Relaxed crystal structures

Ga2S3 (R3m), relaxed in r2SCAN+rVV10:
{"group": "R3m", "cell": {"a": 3.595, "c": 26.823}, "sites": [["S", "3a", 0, 0, 0], ["Ga", "3a", 0, 0, 0.7044], ["S", "3a", 0, 0, 0.7868], ["Ga", "3a", 0, 0, 0.5094], ["S", "3a", 0, 0, 0.2192]]}

Ga2S3 (C2/m), relaxed in r2SCAN+rVV10:
{"group": "C2/m", "cell": {"a": 15.555, "b": 3.629, "c": 6.986, "beta": 102.63}, "sites": [["Ga", "4i", 0.0869, 0, 0.8014], ["Ga", "4i", 0.339, 0, 0.6856], ["S", "4i", 0.1787, 0, 0.1032], ["S", "4i", 0.4998, 0, 0.2522], ["S", "4i", 0.8284, 0, 0.4359]]}

Ga2S3 (Cm), no spin, relaxed in r2SCAN+rVV10:
{"group": "Cm", "cell": {"a": 15.536, "b": 3.624, "c": 6.988, "beta": 102.66}, "sites": [["Ga", "2a", 0.0869, 0, 0.8014], ["Ga", "2a", 0.9135, 0, 0.2006], ["Ga", "2a", 0.3395, 0, 0.6842], ["Ga", "2a", 0.6586, 0, 0.3126], ["S", "2a", 0.1787, 0, 0.1058], ["S", "2a", 0.8223, 0, 0.8996], ["S", "2a", 0.4993, 0, 0.2893], ["S", "2a", 0.5001, 0, 0.7876], ["S", "2a", 0.8274, 0, 0.4379], ["S", "2a", 0.1707, 0, 0.5666]]}

Ga2S3 (C2), relaxed in r2SCAN+rVV10:
{"group": "C2", "cell": {"a": 11.607, "b": 5.244, "c": 7.432, "beta": 107.14}, "sites": [["Ga", "4c", 0.0072, 0.735, 0.2743], ["Ga", "4c", 0.1709, 0.2779, 0.0924], ["S", "2a", 0, 0.0013, 0], ["S", "4c", 0.1699, 0.4946, 0.824], ["S", "4c", 0.8293, 0.4967, 0.6577], ["S", "2b", 0, 1.0035, 0.5]]}

Ga2S3 (Pmmn), relaxed in r2SCAN+rVV10:
{"group": "Pmmn", "origin": 2, "cell": {"a": 3.662, "b": 11.782, "c": 5.188}, "sites": [["Ga", "4e", 0.25, 0.3941, 0.0306], ["S", "4e", 0.25, 0.5727, 0.237], ["S", "2a", 0.25, 0.25, 0.2978]]}

Ga2S3 (C2/c), relaxed in r2SCAN+rVV10:
{"group": "C2/c", "cell": {"a": 10.936, "b": 6.444, "c": 6.271, "beta": 83.26}, "sites": [["Ga", "8f", 0.151, 0.3275, 0.3437], ["S", "8f", 0.1594, 0.3396, 0.7152], ["S", "4e", 0, 0.1352, 0.25]]}

Ga2S3 (C2/m), no spin, relaxed in r2SCAN+rVV10:
{"group": "C2/m", "cell": {"a": 6.35, "b": 11.183, "c": 6.637, "beta": 77.6}, "sites": [["Ga", "8j", 0.3406, 0.1523, 0.8483], ["S", "8j", 0.284, 0.1606, 0.2136], ["S", "4i", 0.2118, 0, 0.7035]]}

Ga2S3 (C2221), no spin, relaxed in r2SCAN+rVV10:
{"group": "C222_1", "cell": {"a": 15.409, "b": 5.272, "c": 5.199}, "sites": [["Ga", "4a", 0.071, 0, 0], ["Ga", "4a", 0.7511, 0, 0], ["S", "4b", 0, 0.7313, 0.25], ["S", "8c", 0.1622, 0.2585, 0.2553]]}

Ga2S3 (Imm2), relaxed in PBEsol:
{"group": "Imm2", "cell": {"a": 3.65, "b": 11.036, "c": 5.303}, "sites": [["Ga", "4d", 0, 0.3408, 0], ["S", "4d", 0, 0.1623, 0.7707], ["S", "2b", 0, 0.5, 0.7485]]}

Ga2S3 (C2), relaxed in PBEsol:
{"group": "C2", "cell": {"a": 11.717, "b": 5.135, "c": 7.369, "beta": 110.02}, "sites": [["Ga", "2a", 0, 0.975, 0], ["Ga", "2b", 0, 0.009, 0.5], ["Ga", "4c", 0.1646, 0.517, 0.3223], ["S", "4c", 0.011, 0.2686, 0.758], ["S", "4c", 0.1675, 0.7401, 0.5997], ["S", "4c", 0.175, 0.7591, 0.0813]]}

Ga2S3 (Cmc21), relaxed in r2SCAN+rVV10:
{"group": "Cmc2_1", "cell": {"a": 3.662, "b": 19.13, "c": 6.055}, "sites": [["Ga", "4a", 0, 0.4539, 0], ["Ga", "4a", 0, 0.7843, -0.0164], ["S", "4a", 0, 0.1079, 0.3439], ["S", "4a", 0, 0.4396, 0.3612], ["S", "4a", 0, 0.7807, 0.3699]]}
